YTi2S4I (P4/mmm)

The formula and the starting structure were drawn at random, so another structure may well be more stable.

GPAW relaxed the cell in PBEsol, with GPAW's PBE PAW data sets, plane waves to 550 eV, Gaussian smearing of 0.1 eV. A copy was also relaxed with the machine-learned potential MACE-MPA-0.

Computing times, on virtual CPUs of a shared server
Method | k-points | One run
PBEsol (GPAW) | 9×9×5 | 2.7 min on 4 CPUs
MACE-MPA-0 | n/a | under 1 s on 1 CPU
One run is the wall time to compute the 8-atom cell from scratch, at fixed geometry with those k-points, plus any analysis of its bands, orbitals and charges, which differs between methods.

The density of states is a broadened average over interpolated bands, and can be 20% or more from the value at the Fermi level itself. The formation energy's elemental references include the I2 molecule and the S8 molecule.

The crystal is tetragonal (P4/mmm). Its primitive cell in extended XYZ format, in Å:
8
Lattice="4.6571 0 0 0 4.6571 0 0 0 9.0576" pbc="T T T"
S 2.329 0 2.885
S 0 2.329 2.885
S 0 2.329 6.173
S 2.329 0 6.173
Ti 0 0 2.72
Ti 0 0 6.338
Y 2.329 2.329 4.529
I 0 0 0

At 0 K, PBEsol finds no imaginary vibration at the zone centre.

Property | PBEsol | MACE-MPA-0
Formation energy (eV/atom) | −1.390 | −1.350
Volume per atom (Å³) | 24.56 | 27.24
Bulk modulus (GPa) | n/a | 57
Density of states at E_F (states/eV per atom) | 0.48 | n/a
Shear modulus (GPa) | n/a | 15
Highest phonon at Γ (cm⁻¹) | 385 | 288

It has no band gap in PBEsol, and the states at the Fermi level are mainly Ti d.